Relaxed crystal structures

ScZr5CuTe2 (Amm2), relaxed in r2SCAN+rVV10:
{"group": "Amm2", "cell": {"a": 3.771, "b": 13.301, "c": 7.682}, "sites": [["Cu", "2a", 0, 0, 0], ["Zr", "2b", 0.5, 0, 0.2388], ["Zr", "4e", 0.5, 0.1209, 0.881], ["Sc", "2a", 0, 0, 0.5984], ["Zr", "4d", 0, 0.2972, 0.704], ["Te", "4e", 0.5, 0.3349, 0.001]]}

ScHf5CuTe2 (Amm2), relaxed in r2SCAN+rVV10:
{"group": "Amm2", "cell": {"a": 3.733, "b": 13.103, "c": 7.586}, "sites": [["Cu", "2a", 0, 0, 0], ["Hf", "2b", 0.5, 0, 0.2366], ["Hf", "4e", 0.5, 0.1204, 0.8826], ["Sc", "2a", 0, 0, 0.5983], ["Hf", "4d", 0, 0.2994, 0.7018], ["Te", "4e", 0.5, 0.3347, 0.0014]]}

ScZr2Ti3CuTe2 (Amm2), relaxed in r2SCAN+rVV10:
{"group": "Amm2", "cell": {"a": 3.771, "b": 12.629, "c": 7.304}, "sites": [["Cu", "2a", 0, 0, 0], ["Ti", "2b", 0.5, 0, 0.23], ["Ti", "4e", 0.5, 0.117, 0.8877], ["Sc", "2a", 0, 0, 0.6073], ["Zr", "4d", 0, 0.3014, 0.7019], ["Te", "4e", 0.5, 0.3358, 0.0036]]}

ScHf2Ti3CuTe2 (Amm2), relaxed in r2SCAN+rVV10:
{"group": "Amm2", "cell": {"a": 3.738, "b": 12.585, "c": 7.273}, "sites": [["Cu", "2a", 0, 0, 0], ["Ti", "2b", 0.5, 0, 0.2316], ["Ti", "4e", 0.5, 0.1176, 0.887], ["Sc", "2a", 0, 0, 0.6049], ["Hf", "4d", 0, 0.3034, 0.6986], ["Te", "4e", 0.5, 0.3347, 0.0027]]}

Zr5CuAlTe2 (Cmc21), relaxed in r2SCAN+rVV10:
{"group": "Cmc2_1", "cell": {"a": 14.228, "b": 7.406, "c": 7.301}, "sites": [["Zr", "4a", 0, 0.7483, 0], ["Zr", "8b", 0.1217, 0.0784, 0.1702], ["Zr", "8b", 0.1273, 0.417, 0.8284], ["Cu", "4a", 0, 0.1295, 0.8768], ["Al", "4a", 0, 0.3752, 0.121], ["Te", "8b", 0.2069, 0.7493, -0.0018]]}

ScHf3Zr2CuTe2 (Amm2), relaxed in r2SCAN+rVV10:
{"group": "Amm2", "cell": {"a": 3.761, "b": 13.152, "c": 7.611}, "sites": [["Cu", "2a", 0, 0, 0], ["Hf", "2b", 0.5, 0, 0.2352], ["Hf", "4e", 0.5, 0.1193, 0.8822], ["Sc", "2a", 0, 0, 0.5992], ["Zr", "4d", 0, 0.2976, 0.7034], ["Te", "4e", 0.5, 0.3353, 0.0011]]}

LuZr2Ti3CuTe2 (Amm2), relaxed in r2SCAN+rVV10:
{"group": "Amm2", "cell": {"a": 3.819, "b": 12.764, "c": 7.294}, "sites": [["Cu", "2a", 0, 0, 0], ["Ti", "2b", 0.5, 0, 0.2266], ["Ti", "4e", 0.5, 0.1166, 0.887], ["Lu", "2a", 0, 0, 0.6041], ["Zr", "4d", 0, 0.3026, 0.6965], ["Te", "4e", 0.5, 0.3324, -0.0013]]}

ScHf3Zr2CuTe2 (Pnma), relaxed in r2SCAN+rVV10:
{"group": "Pnma", "cell": {"a": 7.347, "b": 11.763, "c": 8.775}, "sites": [["Sc", "4c", 0.0511, 0.25, 0.656], ["Zr", "8d", 0.0419, 0.5818, 0.6706], ["Hf", "4c", 0.1355, 0.25, 0.0923], ["Hf", "8d", 0.1349, 0.5916, 0.0487], ["Cu", "4c", 0.7486, 0.25, 0.1353], ["Te", "8d", 0.7475, 0.5901, 0.1383]]}

ScHf3Zr2CuTe2 (P3121), relaxed in r2SCAN+rVV10:
{"group": "P3_121", "cell": {"a": 7.6, "c": 11.296}, "sites": [["Sc", "3a", 0.5974, 0, "1/3"], ["Zr", "6c", 0.5952, 0.0002, 0.0015], ["Cu", "3a", -0.004, 0, "1/3"], ["Hf", "3b", 0.2387, 0, "5/6"], ["Hf", "6c", 0.2356, -0.0001, 0.1679], ["Te", "6c", 0.335, 0.6679, 0.1667]]}
